Relaxed point defects in Mg3Si2Al6C8 (P21/c)

Each is one defect in a periodic cell, named by the atoms that it adds and removes. Nearby atoms may have rearranged, and its site needn't be the most stable one. Unless it was free, the lattice is the bulk crystal's, which may come from another functional.

One interstitial C atom (Al48C65Mg24Si16, charge +2), loosely relaxed in r2SCAN:
153
Lattice="0.0022 6.6266 -5.7066 0.0022 -6.6266 -5.7066 -22.3022 0 -0.0303" pbc="T T T"
Mg -8.202 0.819 -9.974
Mg -0.046 0.839 -10.018
Mg -13.936 0.579 -9.871
Si -16.241 -0.863 -9.104
C -1.509 -0.893 -9.086
Al -20.211 -0.764 -9.088
C -18.14 -0.83 -9.108
C -6.621 2.407 -9.084
Si -20.161 2.464 -9.054
C -18.215 2.493 -9.1
Al -10.226 -0.851 -9.039
C -12.44 -0.849 -9.038
C -6.594 -0.754 -8.964
Al -4.275 -0.82 -9.01
C -12.461 2.463 -9.021
Al -10.222 2.466 -9.045
Al -4.102 2.498 -9.015
C -1.545 2.576 -8.972
Al -16.238 2.494 -8.873
C -20.688 -2.545 -8.221
Al -18.442 -2.477 -8.175
C -15.667 0.714 -8.157
Al -11.973 -2.503 -8.094
C -9.761 -2.507 -8.086
Al -6.079 -2.537 -8.092
C -4.03 -2.465 -8.059
C -15.622 -2.364 -8.088
Si -2.14 -2.428 -8.064
Al -18.155 0.814 -8.141
Al -11.945 0.814 -8.07
C -9.767 0.808 -8.087
C -4.166 0.84 -8.06
Al -2.147 0.815 -8.113
C -20.733 0.929 -8.074
Si -6.067 0.856 -8.053
Mg -13.941 -4.176 -7.26
Mg -0.051 -4.121 -7.197
Mg -0.043 2.524 -7.164
Mg -8.206 -4.159 -7.115
Mg -13.995 -0.848 -7.143
Mg -8.199 -0.838 -7.142
Mg -0.061 -0.757 -7.113
Mg -13.969 2.481 -7.124
Mg -8.198 2.465 -7.114
Si -16.357 -2.136 -6.372
Si -20.165 -5.753 -6.255
Al -20.255 -2.439 -6.261
C -18.186 -2.398 -6.259
C -12.454 -5.837 -6.2
Al -10.232 -5.813 -6.183
Al -3.955 -5.813 -6.158
C -18.208 -5.75 -6.228
C -6.668 -5.731 -6.233
C -12.49 -2.514 -6.186
Al -10.238 -2.519 -6.181
Al -4.284 -2.495 -6.158
C -1.5 -2.41 -6.228
Al -16.21 0.816 -6.213
C -12.485 0.808 -6.179
Al -10.211 0.806 -6.177
Al -3.928 0.812 -6.156
Si -20.174 0.933 -6.225
C -18.268 0.884 -6.235
C -6.677 0.896 -6.227
Al -20.181 4.101 -6.214
C -12.457 4.112 -6.186
Al -10.215 4.118 -6.187
Al -4.276 4.128 -6.155
C -18.118 4.183 -6.248
Si -16.206 4.181 -6.231
C -1.514 4.22 -6.234
C -1.591 -5.87 -6.112
C -6.593 -2.569 -6.116
C -1.618 0.75 -6.123
C -6.594 4.055 -6.108
C -15.773 -3.639 -5.544
C -20.662 5.906 -5.359
Al -18.4 -4.073 -5.304
Al -18.466 -0.759 -5.275
C -20.689 -0.694 -5.334
Al -17.994 2.527 -5.291
C -15.693 2.57 -5.327
Al -18.417 5.821 -5.293
C -20.639 -4.18 -5.227
Al -12.019 -4.18 -5.226
C -9.757 -4.164 -5.235
Si -6.066 -4.196 -5.234
C -4.165 -4.158 -5.218
Al -2.142 -4.09 -5.214
C -9.758 -0.857 -5.243
C -4.034 -0.851 -5.205
Si -2.143 -0.881 -5.213
C -15.599 -0.845 -5.209
Al -11.969 -0.846 -5.247
Al -6.081 -0.785 -5.233
C -20.8 2.437 -5.218
Si -6.06 2.428 -5.213
Al -11.965 2.459 -5.232
C -9.771 2.465 -5.232
C -4.164 2.465 -5.208
Al -2.136 2.536 -5.24
C -15.581 5.668 -5.208
Al -11.95 5.761 -5.249
C -9.75 5.777 -5.238
Al -6.082 5.837 -5.232
C -4.032 5.778 -5.206
Si -2.14 5.754 -5.215
C -15.115 -4.6 -5.059
Mg -8.193 -2.521 -4.305
Mg -14.028 0.809 -4.299
Mg -8.197 0.822 -4.257
Mg -0.05 0.828 -4.336
Mg -14.023 4.115 -4.338
Mg -8.187 4.104 -4.295
Mg -0.03 4.113 -4.253
Mg -0.031 -2.489 -4.226
Mg -13.945 -2.393 -4.227
C -1.512 -0.901 -3.378
Al -20.209 -0.771 -3.352
C -18.128 -0.816 -3.388
Si -16.227 -0.844 -3.376
C -6.67 2.405 -3.378
Si -20.173 2.457 -3.406
C -18.264 2.492 -3.396
C -12.455 -0.858 -3.337
Al -10.224 -0.858 -3.34
Al -4.279 -0.819 -3.303
C -6.595 -0.747 -3.257
Al -16.217 2.537 -3.334
C -12.489 2.464 -3.335
Al -10.219 2.467 -3.328
Al -3.94 2.497 -3.302
C -1.61 2.57 -3.261
C -20.661 -2.552 -2.483
C -15.639 0.762 -2.466
Al -18.38 -2.461 -2.441
Al -11.953 -2.511 -2.375
C -9.743 -2.507 -2.384
Al -6.095 -2.514 -2.368
C -4.036 -2.469 -2.353
C -15.59 -2.399 -2.376
Si -2.148 -2.448 -2.37
Al -18.14 0.848 -2.443
Al -11.957 0.796 -2.398
C -9.775 0.804 -2.388
C -4.165 0.843 -2.356
Al -2.136 0.781 -2.383
C -20.734 0.926 -2.365
Si -6.064 0.877 -2.362
Mg -13.974 -0.861 -1.455
Mg -8.202 -0.809 -1.438
Mg -0.034 -0.804 -1.381
Al -16.234 0.595 -0.565

One interstitial C atom (Al48C65Mg24Si16, charge +4), loosely relaxed in r2SCAN:
153
Lattice="0.0022 6.6266 -5.7066 0.0022 -6.6266 -5.7066 -22.3022 0 -0.0303" pbc="T T T"
Mg -14.18 0.746 -9.982
Mg -22.249 0.767 -10.032
Mg -8.152 0.713 -9.89
C -1.53 -0.956 -9.057
C -18.125 -0.85 -9.09
Si -16.239 -0.881 -9.085
Al -20.159 -0.792 -9.058
C -12.513 -0.784 -9.08
Al -10.309 -0.804 -9.086
Si -20.152 2.427 -9.071
C -18.253 2.467 -9.089
Al -16.218 2.538 -9.089
C -12.402 2.54 -9.091
Al -4.196 -0.864 -8.973
C -6.631 2.33 -9.017
Al -3.936 2.44 -8.98
Al -10.281 2.545 -9.047
C -6.612 -0.804 -8.909
C -1.599 2.512 -8.934
C -20.691 -2.575 -8.178
C -15.686 0.756 -8.191
C -9.793 0.868 -8.157
Al -6.057 -2.588 -8.144
Al -18.365 -2.5 -8.137
C -9.793 -2.453 -8.146
Si -2.116 -2.485 -8.089
C -15.61 -2.403 -8.071
Al -12.085 -2.445 -8.145
Al -2.097 0.739 -8.063
Al -18.022 0.816 -8.147
C -20.779 0.893 -8.067
Al -12.045 0.862 -8.144
C -4.077 -2.536 -8.03
Si -6.03 0.814 -8.007
C -4.144 0.788 -8.025
Mg -8.239 -4.371 -7.568
Mg -14.22 -4.104 -7.271
Mg -22.267 -4.151 -7.204
Mg -14.118 -0.77 -7.196
Mg -8.276 -0.712 -7.203
Mg -22.268 2.486 -7.185
Mg -22.256 -0.826 -7.135
Mg -14.134 2.526 -7.139
Mg -8.204 2.483 -7.106
Al -10.317 -2.355 -6.265
Si -20.158 -5.761 -6.236
C -18.258 -5.78 -6.239
Al -16.228 -5.819 -6.206
Al -10.31 -5.762 -6.228
C -6.652 -5.837 -6.206
C -12.424 -5.734 -6.204
Al -20.172 -2.523 -6.207
C -18.121 -2.47 -6.234
C -1.641 -2.471 -6.204
Si -16.227 -2.437 -6.225
C -12.418 -2.426 -6.218
C -18.261 0.844 -6.244
Al -16.229 0.8 -6.214
C -6.699 0.839 -6.197
Si -20.155 0.868 -6.236
C -12.529 0.881 -6.246
Al -10.317 0.898 -6.236
Al -20.162 4.091 -6.208
C -18.124 4.163 -6.242
Si -16.236 4.197 -6.237
C -12.502 4.197 -6.232
Al -10.302 4.194 -6.225
C -1.536 4.165 -6.207
Al -3.912 -5.878 -6.139
C -1.611 -5.94 -6.078
Al -3.837 -2.565 -6.136
C -1.62 0.691 -6.078
Al -3.874 0.766 -6.132
C -6.624 3.992 -6.077
Al -4.135 4.068 -6.121
C -7.019 -2.796 -5.987
C -8.209 -3.37 -5.661
Al -18.136 -4.129 -5.288
Al -12.37 -4.077 -5.279
C -15.62 -4.048 -5.338
C -9.343 -3.998 -5.305
C -20.699 -0.753 -5.33
Al -18.35 -0.816 -5.29
Al -12.068 -0.749 -5.261
C -9.804 -0.746 -5.259
Al -18.066 2.498 -5.298
Al -12.077 2.533 -5.293
C -9.817 2.541 -5.285
C -15.686 2.579 -5.341
Al -18.361 5.81 -5.289
Al -12.063 5.837 -5.267
C -20.681 5.872 -5.328
C -9.774 5.867 -5.273
C -20.758 -4.219 -5.212
C -4.191 -4.203 -5.198
Al -2.058 -4.205 -5.171
C -15.616 -0.882 -5.221
C -4.075 -0.913 -5.199
Si -2.105 -0.897 -5.177
C -20.773 2.401 -5.214
Si -6.048 2.395 -5.197
C -4.159 2.404 -5.179
Al -2.091 2.477 -5.204
C -15.61 5.737 -5.222
Al -6.04 5.735 -5.208
C -4.02 5.723 -5.17
Si -2.118 5.698 -5.185
Si -6.032 -4.392 -5.114
Al -6.041 -0.752 -5.144
Mg -8.28 0.854 -4.388
Mg -14.164 -2.363 -4.273
Mg -22.264 0.79 -4.34
Mg -14.137 0.863 -4.314
Mg -22.248 4.102 -4.275
Mg -8.254 4.122 -4.336
Mg -14.113 4.163 -4.348
Mg -22.254 -2.529 -4.234
Mg -8.213 -2.164 -3.882
C -1.572 -0.951 -3.351
Si -16.243 -0.852 -3.378
Al -20.167 -0.788 -3.355
C -18.128 -0.84 -3.383
C -12.516 -0.766 -3.358
Al -10.353 -0.739 -3.353
C -6.669 2.328 -3.358
Si -20.158 2.427 -3.377
C -18.267 2.469 -3.39
Al -16.249 2.546 -3.383
C -12.549 2.533 -3.383
Al -10.358 2.549 -3.403
Al -4.088 -0.889 -3.278
Al -3.907 2.426 -3.279
C -6.634 -0.815 -3.218
C -1.622 2.526 -3.233
C -20.687 -2.572 -2.474
C -15.688 0.772 -2.48
Al -18.361 -2.495 -2.438
C -15.608 -2.4 -2.372
Al -12.049 -2.422 -2.419
C -9.81 -2.411 -2.426
Al -18.044 0.823 -2.435
C -20.783 0.892 -2.36
Al -12.073 0.901 -2.42
C -9.85 0.908 -2.417
Al -6.02 -2.584 -2.316
C -4.018 -2.532 -2.32
Si -2.121 -2.506 -2.332
Si -6.021 0.773 -2.341
C -4.148 0.775 -2.337
Al -2.091 0.751 -2.343
Mg -14.124 -0.833 -1.491
Mg -22.263 -0.846 -1.396
Mg -8.204 -0.79 -1.341

One interstitial C atom (Al48C65Mg24Si16, charge -2), loosely relaxed in r2SCAN:
153
Lattice="0.0022 6.6266 -5.7066 0.0022 -6.6266 -5.7066 -22.3022 0 -0.0303" pbc="T T T"
Mg -22.222 0.746 -10.045
Mg -14.035 0.818 -9.987
Mg -8.243 0.845 -9.991
C -1.538 -0.872 -9.098
Al -20.103 -0.82 -9.109
C -12.485 -0.839 -9.05
C -18.155 2.411 -9.05
C -6.808 2.431 -9.086
Al -16.165 2.491 -9.115
Al -3.81 2.528 -9.098
C -18.066 -0.905 -9.05
Si -16.156 -0.949 -9.013
Al -10.266 -0.84 -9.049
Al -4.374 -0.794 -9.014
C -6.639 -0.729 -8.972
Si -20.05 2.334 -8.973
C -12.492 2.466 -9.032
Al -10.272 2.469 -9.032
C -1.696 2.586 -8.899
C -20.605 -2.598 -8.23
C -15.644 0.698 -8.157
Al -18.426 -2.546 -8.08
Al -12 -2.499 -8.106
C -9.804 -2.497 -8.105
C -4.098 -2.444 -8.078
Si -2.19 -2.383 -8.125
Al -17.895 0.763 -8.115
Al -12.006 0.808 -8.086
C -9.812 0.808 -8.087
Al -2.181 0.802 -8.051
Si -6.118 0.925 -8.116
C -4.218 0.888 -8.095
C -15.511 -2.461 -8.04
Al -6.1 -2.516 -8.004
C -20.75 0.841 -8.028
Mg -22.268 -4.139 -7.501
Mg -0.028 2.474 -7.166
Mg -14.013 -4.117 -7.124
Mg -8.257 -4.134 -7.116
Mg -14.028 -0.876 -7.14
Mg -8.22 -0.849 -7.139
Mg -0.053 -0.78 -7.102
Mg -14.055 2.454 -7.149
Mg -8.235 2.485 -7.135
C -1.784 -2.294 -6.286
Si -20.046 -5.931 -6.216
C -18.156 -5.863 -6.223
Al -16.144 -5.79 -6.183
C -12.502 -5.818 -6.193
Al -10.263 -5.815 -6.19
C -6.799 -5.709 -6.241
Al -20.442 -2.603 -6.17
C -18.036 -2.527 -6.217
Si -16.173 -2.517 -6.188
C -12.453 -2.498 -6.195
Al -10.276 -2.492 -6.193
Al -16.166 0.714 -6.165
Si -20.116 0.84 -6.218
C -18.206 0.787 -6.221
C -12.505 0.811 -6.187
Al -10.257 0.812 -6.183
Al -4.23 0.839 -6.177
C -6.644 0.911 -6.229
Al -20.12 4.083 -6.181
C -18.073 4.101 -6.221
Si -16.167 4.106 -6.242
C -12.492 4.124 -6.183
Al -10.262 4.134 -6.186
Al -4.314 4.163 -6.162
C -1.564 4.227 -6.215
C -1.706 -5.921 -6.127
Al -3.82 -5.714 -6.1
C -6.84 -2.55 -6.121
Al -3.861 -2.517 -6.14
C -1.561 0.78 -6.106
C -6.641 4.079 -6.115
C -21.821 -3.789 -5.468
Al -18.361 -4.161 -5.28
C -15.486 -4.093 -5.314
Al -1.485 -4.046 -5.259
Al -18.417 -0.904 -5.3
Al -6.112 -0.873 -5.255
C -20.62 -0.752 -5.298
Al -17.994 2.44 -5.27
C -15.64 2.516 -5.316
Al -2.175 2.519 -5.255
Al -17.961 5.749 -5.253
C -20.761 5.802 -5.335
Al -6.112 5.894 -5.262
Al -11.999 -4.163 -5.236
C -9.848 -4.157 -5.235
Si -6.143 -4.13 -5.243
C -4.322 -4.113 -5.218
C -15.526 -0.952 -5.19
Al -12.008 -0.84 -5.24
C -9.8 -0.837 -5.234
C -4.097 -0.809 -5.201
Si -2.195 -0.78 -5.221
C -20.713 2.37 -5.207
Al -12.013 2.464 -5.244
C -9.799 2.473 -5.248
Si -6.109 2.476 -5.197
C -4.208 2.496 -5.21
C -15.649 5.679 -5.196
Al -12.017 5.785 -5.247
C -9.791 5.786 -5.241
C -4.093 5.814 -5.206
Si -2.194 5.758 -5.208
C -20.427 -4.442 -5.108
Mg -22.295 0.8 -4.392
Mg -14.02 -2.518 -4.321
Mg -8.262 -2.524 -4.299
Mg -14.047 0.778 -4.277
Mg -8.208 0.809 -4.255
Mg -14.03 4.114 -4.303
Mg -8.199 4.143 -4.276
Mg -22.29 4.161 -4.343
Mg -22.26 -2.299 -4.047
C -18.072 -0.892 -3.387
Si -16.175 -0.926 -3.384
C -1.551 -0.871 -3.376
Si -20.09 2.383 -3.386
C -18.197 2.425 -3.359
C -6.708 2.429 -3.365
Al -20.104 -0.804 -3.317
C -12.481 -0.845 -3.334
Al -10.277 -0.841 -3.333
Al -4.355 -0.788 -3.294
C -6.633 -0.742 -3.258
Al -16.162 2.514 -3.336
C -12.498 2.467 -3.34
Al -10.258 2.472 -3.346
Al -4.019 2.513 -3.3
C -1.641 2.594 -3.277
C -20.604 -2.627 -2.461
C -15.654 0.712 -2.471
Al -18.297 -2.541 -2.423
C -15.564 -2.456 -2.355
Al -12.019 -2.501 -2.381
C -9.802 -2.494 -2.384
Al -6.112 -2.548 -2.4
C -4.085 -2.449 -2.364
Al -17.914 0.766 -2.424
Al -12.007 0.816 -2.387
C -9.818 0.818 -2.39
Al -2.175 0.795 -2.391
Si -2.189 -2.416 -2.332
C -20.715 0.856 -2.334
Si -6.108 0.892 -2.326
C -4.212 0.869 -2.323
Mg -14.052 -0.848 -1.474
Mg -8.219 -0.805 -1.444
Mg -0.048 -0.749 -1.318

One interstitial C atom (Al48C65Mg24Si16, charge -4), loosely relaxed in r2SCAN:
153
Lattice="0.0022 6.6266 -5.7066 0.0022 -6.6266 -5.7066 -22.3022 0 -0.0303" pbc="T T T"
Mg -8.225 0.791 -10.054
Mg -0.038 0.82 -9.983
Mg -13.99 0.85 -9.944
C -1.509 -0.905 -9.063
C -18.191 -0.821 -9.1
Si -16.286 -0.846 -9.111
Si -20.184 2.434 -9.069
Al -10.325 2.42 -9.073
C -6.623 2.406 -9.077
C -18.305 2.482 -9.065
C -12.47 2.472 -9.06
Al -10.304 -0.913 -8.994
Al -20.206 -0.805 -9.03
C -12.475 -0.844 -9.015
Al -4.236 -0.824 -8.998
C -6.523 -0.735 -8.982
Al -16.263 2.527 -9.034
Al -3.851 2.493 -8.997
C -1.6 2.559 -8.95
C -20.753 -2.556 -8.165
C -15.787 0.747 -8.197
Al -6.046 -2.559 -8.099
Al -18.203 -2.471 -8.122
C -9.453 -2.503 -8.143
C -15.829 -2.388 -8.076
Al -18.083 0.824 -8.13
C -4.122 0.84 -8.053
C -20.778 0.901 -8.051
Si -6.016 0.9 -8.111
C -4.004 -2.471 -8.036
Si -2.124 -2.44 -8.033
C -9.846 0.771 -7.987
Al -2.127 0.767 -7.994
Al -12.2 -2.489 -7.932
Al -12.023 0.81 -7.946
Mg -8.17 -0.802 -7.411
Mg -0.008 -4.086 -7.155
Mg -14.214 -0.783 -7.162
Mg -14.166 -4.258 -7.136
Mg -8.143 -4.179 -7.116
Mg -22.278 -0.816 -7.101
Mg -8.263 2.421 -7.076
Mg -0.021 2.447 -7.138
Mg -14.043 2.588 -7.139
C -6.487 0.924 -6.252
C -18.31 -5.767 -6.204
Al -16.269 -5.849 -6.159
C -12.449 -5.767 -6.205
Al -10.271 -5.757 -6.194
C -6.597 -5.758 -6.224
Al -3.875 -5.822 -6.152
Si -20.2 -5.718 -6.212
Al -20.165 -2.484 -6.198
C -18.182 -2.461 -6.208
C -13.274 -2.535 -6.227
Si -16.269 -2.443 -6.202
Al -9.929 -2.444 -6.178
C -1.442 -2.419 -6.232
Si -20.168 0.851 -6.195
C -18.294 0.864 -6.222
Al -16.23 0.859 -6.22
C -12.98 0.895 -6.219
Al -20.221 4.09 -6.192
C -12.462 4.135 -6.214
Al -10.306 4.124 -6.243
Al -4.092 4.115 -6.159
C -18.179 4.179 -6.208
Si -16.279 4.208 -6.197
C -1.545 4.2 -6.215
C -1.597 -5.893 -6.101
C -6.45 -2.663 -6.139
Al -4.374 -2.457 -6.108
C -11.753 -2.222 -6.057
Al -4.342 0.74 -6.122
C -1.43 0.738 -6.107
C -6.6 4.045 -6.087
Al -10.025 0.578 -5.95
Al -18.037 -4.119 -5.26
C -15.842 -4.068 -5.296
Al -12.123 -3.987 -5.313
C -8.806 -0.907 -5.267
C -20.737 -0.737 -5.311
Al -11.985 2.356 -5.289
Al -2.123 2.43 -5.255
Al -18.094 2.514 -5.267
C -9.744 2.477 -5.269
C -15.775 2.606 -5.302
Al -18.483 5.825 -5.281
Al -6.037 5.811 -5.257
C -20.708 5.889 -5.322
C -20.806 -4.203 -5.193
C -9.55 -4.222 -5.213
Si -5.997 -4.232 -5.218
C -4.108 -4.173 -5.194
Al -2.103 -4.074 -5.241
C -15.892 -0.852 -5.167
Al -6.696 -0.875 -5.214
C -3.91 -0.856 -5.204
Al -18.123 -0.795 -5.245
Si -2.089 -0.849 -5.227
Al -12.142 -0.562 -5.156
C -20.776 2.418 -5.186
Si -6.018 2.473 -5.203
C -4.126 2.452 -5.206
C -15.636 5.73 -5.205
Si -2.114 5.746 -5.186
Al -11.978 5.808 -5.239
C -9.803 5.782 -5.246
C -4.003 5.767 -5.197
Mg -8.246 4.132 -4.351
Mg -22.274 -2.481 -4.29
Mg -14.2 -2.392 -4.283
Mg -22.287 0.795 -4.343
Mg -14.192 0.845 -4.265
Mg -14.007 4.145 -4.337
Mg -8.198 -2.78 -4.168
Mg -0.035 4.09 -4.217
Mg -8.156 1.006 -4.105
Al -10.064 -0.78 -3.668
C -1.425 -0.909 -3.363
Al -20.182 -0.77 -3.375
Al -4.382 -0.828 -3.374
C -6.58 2.379 -3.372
C -18.308 2.484 -3.362
Al -16.273 2.548 -3.355
Si -16.295 -0.853 -3.299
C -18.184 -0.824 -3.315
C -12.86 -0.813 -3.315
Si -20.183 2.477 -3.341
C -12.433 2.496 -3.334
Al -3.893 2.489 -3.29
Al -10.275 2.553 -3.313
C -1.612 2.555 -3.256
C -6.503 -0.763 -3.184
C -20.695 -2.566 -2.462
Al -12.015 -2.395 -2.493
C -9.838 -2.45 -2.486
Al -11.98 0.747 -2.469
Al -18.424 -2.492 -2.404
C -4.001 -2.456 -2.364
Si -2.107 -2.415 -2.378
Al -18.093 0.849 -2.395
C -15.776 0.788 -2.434
C -9.769 0.812 -2.421
C -4.107 0.82 -2.355
Al -2.101 0.75 -2.391
Al -6.041 -2.546 -2.321
C -15.692 -2.412 -2.321
Si -5.99 0.85 -2.326
C -20.788 0.924 -2.343
Mg -8.273 -0.808 -1.487
Mg -22.289 -0.808 -1.435
Mg -14.066 -0.838 -1.44

One interstitial C atom (Al48C65Mg24Si16, charge +1, atomic moments summing to 0.5 μB), loosely relaxed in r2SCAN:
153
Lattice="0.0022 6.6266 -5.7066 0.0022 -6.6266 -5.7066 -22.3022 0 -0.0303" pbc="T T T"
Mg -8.212 0.818 -9.989
Mg -0.026 0.828 -10.016
Mg -13.969 0.6 -9.916
Si -16.233 -0.874 -9.09
C -12.451 -0.857 -9.062
Al -10.225 -0.859 -9.057
C -1.509 -0.898 -9.082
C -18.137 -0.83 -9.089
Al -20.194 -0.743 -9.059
C -6.675 2.405 -9.087
Al -10.24 2.454 -9.072
C -6.586 -0.751 -8.965
Al -4.292 -0.815 -9.006
Si -20.176 2.45 -9.032
C -18.282 2.484 -9.043
C -12.465 2.452 -9.047
Al -3.934 2.504 -9.008
Al -16.272 2.57 -8.958
C -1.609 2.581 -8.967
C -20.689 -2.543 -8.202
Al -18.444 -2.476 -8.156
C -15.722 0.759 -8.182
Al -11.978 -2.512 -8.116
C -9.763 -2.514 -8.102
Al -6.084 -2.538 -8.092
C -4.034 -2.461 -8.053
C -15.619 -2.372 -8.052
Si -2.142 -2.425 -8.06
Al -18.017 0.816 -8.127
Al -11.964 0.803 -8.091
C -9.778 0.799 -8.105
C -4.165 0.85 -8.061
Al -2.133 0.789 -8.095
C -20.808 0.929 -8.05
Si -6.064 0.877 -8.068
Mg -13.955 -4.191 -7.284
Mg -0.032 -4.113 -7.186
Mg -8.202 -0.839 -7.154
Mg -14.013 2.487 -7.159
Mg -0.045 2.527 -7.154
Mg -8.213 -4.171 -7.119
Mg -14.015 -0.868 -7.148
Mg -0.033 -0.757 -7.102
Mg -8.211 2.456 -7.143
Si -16.348 -2.204 -6.308
Al -16.177 -5.983 -6.231
C -12.386 -5.87 -6.234
Al -10.242 -5.832 -6.207
Al -3.938 -5.812 -6.152
Si -20.148 -5.726 -6.236
C -18.194 -5.728 -6.21
C -6.67 -5.729 -6.234
Al -20.239 -2.452 -6.23
C -12.471 -2.521 -6.208
Al -10.251 -2.533 -6.196
Al -4.302 -2.496 -6.153
C -18.2 -2.389 -6.25
C -1.5 -2.4 -6.228
Al -16.205 0.825 -6.197
C -12.493 0.796 -6.2
Al -10.219 0.797 -6.196
Al -3.93 0.815 -6.154
Si -20.176 0.929 -6.228
C -18.27 0.884 -6.229
C -6.677 0.9 -6.235
Al -20.187 4.117 -6.189
C -12.455 4.102 -6.207
Al -10.221 4.108 -6.206
Al -4.297 4.13 -6.154
C -18.121 4.193 -6.227
Si -16.21 4.188 -6.221
C -1.51 4.227 -6.227
C -1.606 -5.875 -6.105
C -6.587 -2.572 -6.113
C -1.624 0.752 -6.112
C -6.587 4.054 -6.115
C -14.979 -4.56 -5.328
Al -12.047 -4.201 -5.259
C -9.75 -4.178 -5.257
Al -18.289 -4.05 -5.253
Al -11.975 -0.856 -5.266
C -9.757 -0.867 -5.264
Al -18.464 -0.756 -5.263
C -20.692 -0.691 -5.312
Al -11.977 2.448 -5.258
Al -18.035 2.529 -5.279
C -9.774 2.455 -5.252
C -15.68 2.579 -5.322
Al -11.948 5.75 -5.267
Al -18.4 5.841 -5.278
C -9.73 5.759 -5.251
C -20.654 5.923 -5.335
C -20.683 -4.178 -5.204
Si -6.063 -4.202 -5.213
C -4.165 -4.158 -5.207
Al -2.129 -4.082 -5.239
C -15.938 -3.645 -5.227
Si -2.145 -0.878 -5.207
C -15.593 -0.839 -5.205
Al -6.086 -0.781 -5.238
C -4.037 -0.85 -5.203
C -20.785 2.439 -5.199
Si -6.065 2.427 -5.215
C -4.168 2.467 -5.206
Al -2.137 2.543 -5.235
C -15.579 5.67 -5.194
Si -2.142 5.748 -5.204
Al -6.084 5.843 -5.237
C -4.036 5.778 -5.202
Mg -14.023 4.118 -4.357
Mg -8.203 -2.547 -4.319
Mg -13.97 -2.417 -4.267
Mg -14.042 0.801 -4.312
Mg -8.201 0.821 -4.266
Mg -0.037 0.828 -4.322
Mg -8.193 4.107 -4.312
Mg -0.009 -2.474 -4.221
Mg -0.014 4.116 -4.227
Si -16.224 -0.863 -3.376
C -12.46 -0.869 -3.362
Al -10.219 -0.868 -3.362
C -1.512 -0.894 -3.375
C -18.129 -0.822 -3.371
Si -20.166 2.445 -3.376
C -6.673 2.406 -3.38
C -18.261 2.487 -3.376
C -12.49 2.451 -3.356
Al -4.298 -0.814 -3.3
Al -20.198 -0.744 -3.326
C -6.585 -0.747 -3.261
Al -10.218 2.46 -3.348
Al -3.939 2.502 -3.299
Al -16.212 2.565 -3.344
C -1.617 2.574 -3.257
C -20.682 -2.539 -2.46
C -15.685 0.763 -2.478
Al -18.418 -2.462 -2.415
Al -11.963 -2.522 -2.4
C -9.752 -2.518 -2.405
Al -6.086 -2.536 -2.386
Si -2.145 -2.419 -2.354
Al -18.001 0.847 -2.423
Al -11.949 0.782 -2.425
C -9.758 0.794 -2.417
C -4.165 0.848 -2.352
Al -2.133 0.785 -2.38
Si -6.063 0.879 -2.359
C -4.037 -2.461 -2.349
C -15.582 -2.384 -2.349
C -20.771 0.935 -2.338
Mg -13.97 -0.872 -1.472
Mg -8.197 -0.819 -1.453
Mg -0.011 -0.788 -1.371
